Relaxed structures: Fm-3m Al(111) on P63/mmc Ti2AlC(0001)

19 cells of Al(111) on 16 of Ti2AlC(0001), with [5-3-2] along [11-20]; the film is strained by −0.4% and −0.4% in the plane and +0.5% along its normal. The learned potential PET-MAD placed the film on the substrate, for up to three pairs of terminations. DFT then relaxed up to 6 Å on each side of the interface, with the rest of the substrate held and the rest of the film rigid, and the same atoms of each slab alone.

The interface (Al146C32Ti64), relaxed in r2SCAN+rVV10:
242
Lattice="12.208 0 0 -6.104 10.5724 0 0 0 38.4" pbc="T T F"
Al 0.006 1.76 6.595
Al 3.058 1.76 6.595
Al 6.11 1.76 6.595
Al 9.162 1.76 6.595
Al -1.52 4.403 6.595
Al 1.532 4.403 6.595
Al 4.584 4.403 6.595
Al 7.636 4.403 6.595
Al -3.046 7.046 6.595
Al 0.006 7.046 6.595
Al 3.058 7.046 6.595
Al 6.11 7.046 6.595
Al -4.572 9.689 6.595
Al -1.52 9.689 6.595
Al 1.532 9.689 6.595
Al 4.584 9.689 6.595
Ti 1.527 0.881 8.828
Ti 4.579 0.881 8.828
Ti 7.631 0.881 8.828
Ti 10.683 0.881 8.828
Ti 0.001 3.524 8.828
Ti 3.053 3.524 8.828
Ti 6.105 3.524 8.828
Ti 9.157 3.524 8.828
Ti -1.525 6.167 8.828
Ti 1.527 6.167 8.828
Ti 4.579 6.167 8.828
Ti 7.631 6.167 8.828
Ti -3.051 8.81 8.828
Ti 0.001 8.81 8.828
Ti 3.053 8.81 8.828
Ti 6.105 8.81 8.828
C 0.001 -0.001 9.991
C 3.053 -0.001 9.991
C 6.105 -0.001 9.991
C 9.157 -0.001 9.991
C -1.525 2.642 9.991
C 1.527 2.642 9.991
C 4.579 2.642 9.991
C 7.631 2.642 9.991
C -3.051 5.286 9.991
C 0.001 5.286 9.991
C 3.053 5.286 9.991
C 6.105 5.286 9.991
C -4.577 7.929 9.991
C -1.525 7.929 9.991
C 1.527 7.929 9.991
C 4.579 7.929 9.991
Ti 0.001 1.762 11.137
Ti 3.053 1.762 11.137
Ti 6.105 1.762 11.137
Ti 9.157 1.762 11.137
Ti -1.525 4.405 11.137
Ti 1.527 4.405 11.137
Ti 4.579 4.405 11.137
Ti 7.631 4.405 11.137
Ti -3.051 7.048 11.137
Ti 0.001 7.048 11.137
Ti 3.053 7.048 11.137
Ti 6.105 7.048 11.137
Ti -4.577 9.691 11.137
Ti -1.525 9.691 11.137
Ti 1.527 9.691 11.137
Ti 4.579 9.691 11.137
Al 1.526 0.881 13.386
Al 4.578 0.881 13.386
Al 7.63 0.881 13.386
Al 10.682 0.881 13.386
Al 0 3.524 13.386
Al 3.052 3.524 13.386
Al 6.104 3.524 13.386
Al 9.156 3.524 13.386
Al -1.526 6.167 13.386
Al 1.526 6.167 13.386
Al 4.578 6.167 13.386
Al 7.63 6.167 13.386
Al -3.052 8.81 13.386
Al 0 8.81 13.386
Al 3.052 8.81 13.386
Al 6.104 8.81 13.386
Ti 3.049 1.768 15.648
Ti 9.162 1.76 15.647
Ti 4.587 4.4 15.649
Ti 7.625 4.411 15.65
Ti -0.007 7.043 15.646
Ti 3.058 7.048 15.648
Ti -3.056 7.059 15.649
Ti -4.581 9.684 15.648
Ti 4.568 9.684 15.647
Ti 0.003 1.769 15.656
Ti 6.09 1.753 15.66
Ti -1.524 4.397 15.657
Ti 1.516 4.404 15.657
Ti 6.103 7.048 15.668
Ti -1.513 9.684 15.662
Ti 1.524 9.706 15.66
C 0.008 0.003 16.782
C 6.103 0 16.838
C 9.147 0.008 16.809
C -1.52 2.636 16.815
C 4.574 2.631 16.811
C 1.527 2.653 16.816
C 7.619 2.652 16.769
C -0.013 5.284 16.812
C 3.043 5.291 16.784
C 6.126 5.29 16.814
C 9.153 5.277 16.788
C -1.515 7.932 16.811
C 1.539 7.932 16.769
C 4.567 7.908 16.814
C 7.614 7.949 16.813
C -3.057 10.558 16.771
Ti 4.52 0.843 17.949
Ti 10.699 0.849 17.926
Ti 1.561 0.884 17.924
Ti 7.623 0.947 17.945
Ti 6.104 3.523 17.948
Ti 9.139 3.491 17.927
Ti 3.069 3.555 17.93
Ti 4.579 6.099 17.942
Ti -1.563 6.169 17.928
Ti 1.503 6.195 17.923
Ti 7.684 6.209 17.943
Ti -3.052 8.808 17.95
Ti 0.063 8.781 17.948
Ti 3.05 8.813 17.948
Ti 6.04 8.842 17.942
Ti -0.004 3.527 17.977
Al 4.71 4.127 20.237
Al -2.867 7.278 20.242
Al 4.289 9.71 20.24
Al 0.213 0.8 20.261
Al 9.91 1.901 20.273
Al 2.567 2.326 20.273
Al 7.501 2.95 20.261
Al -2.438 4.689 20.268
Al 2.259 5.055 20.262
Al -0.235 6.321 20.268
Al 1.891 7.866 20.262
Al -3.259 10.289 20.265
Al 5.347 1.432 20.381
Al 6.916 5.631 20.4
Al 4.521 7.047 20.404
Al 6.931 8.411 20.388
Al -0.864 9.181 20.379
Al 1.642 10.488 20.365
Al 0.019 3.512 20.64
Al 9.336 0.342 22.614
Al 1.943 0.926 22.625
Al 6.79 1.473 22.644
Al 4.203 2.591 22.614
Al 9.014 3.136 22.622
Al 6.443 4.247 22.644
Al 3.866 5.37 22.613
Al 8.692 5.907 22.616
Al 1.297 6.482 22.626
Al -1.276 7.601 22.618
Al 3.537 8.157 22.638
Al -3.824 8.709 22.636
Al 0.966 9.244 22.648
Al 5.811 9.826 22.612
Al -1.603 10.397 22.646
Al -0.639 2.006 22.687
Al 1.655 3.696 22.688
Al -0.962 4.838 22.685
Al 6.122 7.04 22.667
Al 6.123 0.016 24.941
Al 10.942 0.573 24.941
Al 3.553 1.129 24.941
Al 8.372 1.686 24.941
Al 0.983 2.242 24.941
Al 5.802 2.798 24.941
Al -1.587 3.355 24.941
Al 3.232 3.911 24.941
Al 8.051 4.468 24.941
Al 0.662 5.024 24.941
Al 5.481 5.581 24.941
Al -1.909 6.137 24.941
Al 2.91 6.694 24.941
Al 7.729 7.25 24.941
Al 0.34 7.806 24.941
Al 5.159 8.363 24.941
Al -2.23 8.919 24.941
Al 2.589 9.476 24.941
Al -4.8 10.032 24.941
Al 7.729 0.202 27.248
Al 0.34 0.758 27.248
Al 5.159 1.315 27.248
Al 9.978 1.871 27.248
Al 2.589 2.427 27.248
Al 7.408 2.984 27.248
Al 0.019 3.54 27.248
Al 4.838 4.097 27.248
Al -2.551 4.653 27.248
Al 2.268 5.21 27.248
Al 7.087 5.766 27.248
Al -0.302 6.322 27.248
Al 4.517 6.879 27.248
Al -2.872 7.435 27.248
Al 1.947 7.992 27.248
Al 6.766 8.548 27.248
Al -0.623 9.105 27.248
Al 4.195 9.661 27.248
Al -3.194 10.218 27.248
Al 9.341 0.383 29.552
Al 1.952 0.94 29.552
Al 6.771 1.496 29.552
Al -0.618 2.053 29.552
Al 4.201 2.609 29.552
Al 9.02 3.166 29.552
Al 1.631 3.722 29.552
Al 6.45 4.279 29.552
Al -0.939 4.835 29.552
Al 3.88 5.391 29.552
Al 8.699 5.948 29.552
Al 1.31 6.504 29.552
Al 6.129 7.061 29.552
Al -1.26 7.617 29.552
Al 3.559 8.174 29.552
Al -3.83 8.73 29.552
Al 0.988 9.287 29.552
Al 5.807 9.843 29.552
Al -1.582 10.399 29.552
Al 6.131 0.008 31.876
Al 10.95 0.565 31.876
Al 3.561 1.121 31.876
Al 8.38 1.678 31.876
Al 0.991 2.234 31.876
Al 5.81 2.791 31.876
Al -1.579 3.347 31.876
Al 3.24 3.904 31.876
Al 8.059 4.46 31.876
Al 0.67 5.016 31.876
Al 5.489 5.573 31.876
Al -1.9 6.129 31.876
Al 2.919 6.686 31.876
Al 7.738 7.242 31.876
Al 0.349 7.799 31.876
Al 5.168 8.355 31.876
Al -2.221 8.912 31.876
Al 2.597 9.468 31.876
Al -4.792 10.024 31.876

The strained slab of Fm-3m Al(111) alone (Al114), relaxed in r2SCAN+rVV10:
114
Lattice="12.208 0 0 -6.104 10.5724 0 0 0 25.6" pbc="T T F"
Al 7.712 0.165 6.991
Al 0.323 0.722 6.991
Al 5.142 1.278 6.991
Al 9.961 1.834 6.991
Al 2.572 2.391 6.991
Al 7.391 2.947 6.991
Al 0.002 3.504 6.991
Al 4.821 4.06 6.991
Al -2.568 4.617 6.991
Al 2.251 5.173 6.991
Al 7.07 5.729 6.991
Al -0.319 6.286 6.991
Al 4.5 6.842 6.991
Al -2.889 7.399 6.991
Al 1.929 7.955 6.991
Al 6.748 8.512 6.991
Al -0.641 9.068 6.991
Al 4.178 9.625 6.991
Al -3.211 10.181 6.991
Al 9.328 0.354 9.343
Al 1.938 0.91 9.343
Al 6.757 1.467 9.343
Al -0.632 2.023 9.343
Al 4.187 2.58 9.343
Al 9.006 3.136 9.343
Al 1.617 3.692 9.343
Al 6.436 4.249 9.343
Al -0.953 4.805 9.343
Al 3.866 5.362 9.343
Al 8.685 5.918 9.343
Al 1.296 6.475 9.343
Al 6.115 7.031 9.343
Al -1.274 7.588 9.343
Al 3.545 8.144 9.343
Al -3.844 8.7 9.343
Al 0.975 9.257 9.343
Al 5.794 9.813 9.343
Al -1.595 10.37 9.343
Al 10.939 0.544 11.646
Al 3.55 1.101 11.646
Al 8.369 1.657 11.646
Al 0.98 2.213 11.646
Al 5.798 2.77 11.646
Al -1.591 3.326 11.646
Al 3.228 3.883 11.646
Al 8.047 4.439 11.646
Al 0.658 4.996 11.646
Al 5.477 5.552 11.646
Al -1.912 6.109 11.646
Al 2.907 6.665 11.646
Al 7.726 7.222 11.646
Al 0.337 7.778 11.646
Al 5.156 8.334 11.646
Al -2.233 8.891 11.646
Al 2.586 9.447 11.646
Al -4.803 10.004 11.646
Al 0.016 10.56 11.646
Al 7.726 0.173 13.954
Al 0.337 0.73 13.954
Al 5.156 1.286 13.954
Al 9.975 1.843 13.954
Al 2.586 2.399 13.954
Al 7.405 2.955 13.954
Al 0.016 3.512 13.954
Al 4.835 4.068 13.954
Al -2.554 4.625 13.954
Al 2.265 5.181 13.954
Al 7.084 5.738 13.954
Al -0.306 6.294 13.954
Al 4.513 6.851 13.954
Al -2.876 7.407 13.954
Al 1.943 7.963 13.954
Al 6.762 8.52 13.954
Al -0.627 9.076 13.954
Al 4.192 9.633 13.954
Al -3.197 10.189 13.954
Al 9.338 0.355 16.257
Al 1.949 0.911 16.257
Al 6.768 1.468 16.257
Al -0.621 2.024 16.257
Al 4.198 2.581 16.257
Al 9.017 3.137 16.257
Al 1.628 3.694 16.257
Al 6.447 4.25 16.257
Al -0.942 4.806 16.257
Al 3.877 5.363 16.257
Al 8.695 5.919 16.257
Al 1.306 6.476 16.257
Al 6.125 7.032 16.257
Al -1.264 7.589 16.257
Al 3.555 8.145 16.257
Al -3.834 8.702 16.257
Al 0.985 9.258 16.257
Al 5.804 9.815 16.257
Al -1.585 10.371 16.257
Al 10.947 0.536 18.581
Al 3.558 1.093 18.581
Al 8.377 1.649 18.581
Al 0.988 2.206 18.581
Al 5.807 2.762 18.581
Al -1.582 3.319 18.581
Al 3.237 3.875 18.581
Al 8.056 4.431 18.581
Al 0.667 4.988 18.581
Al 5.486 5.544 18.581
Al -1.904 6.101 18.581
Al 2.915 6.657 18.581
Al 7.734 7.214 18.581
Al 0.345 7.77 18.581
Al 5.164 8.327 18.581
Al -2.225 8.883 18.581
Al 2.594 9.44 18.581
Al -4.795 9.996 18.581
Al 0.024 10.552 18.581
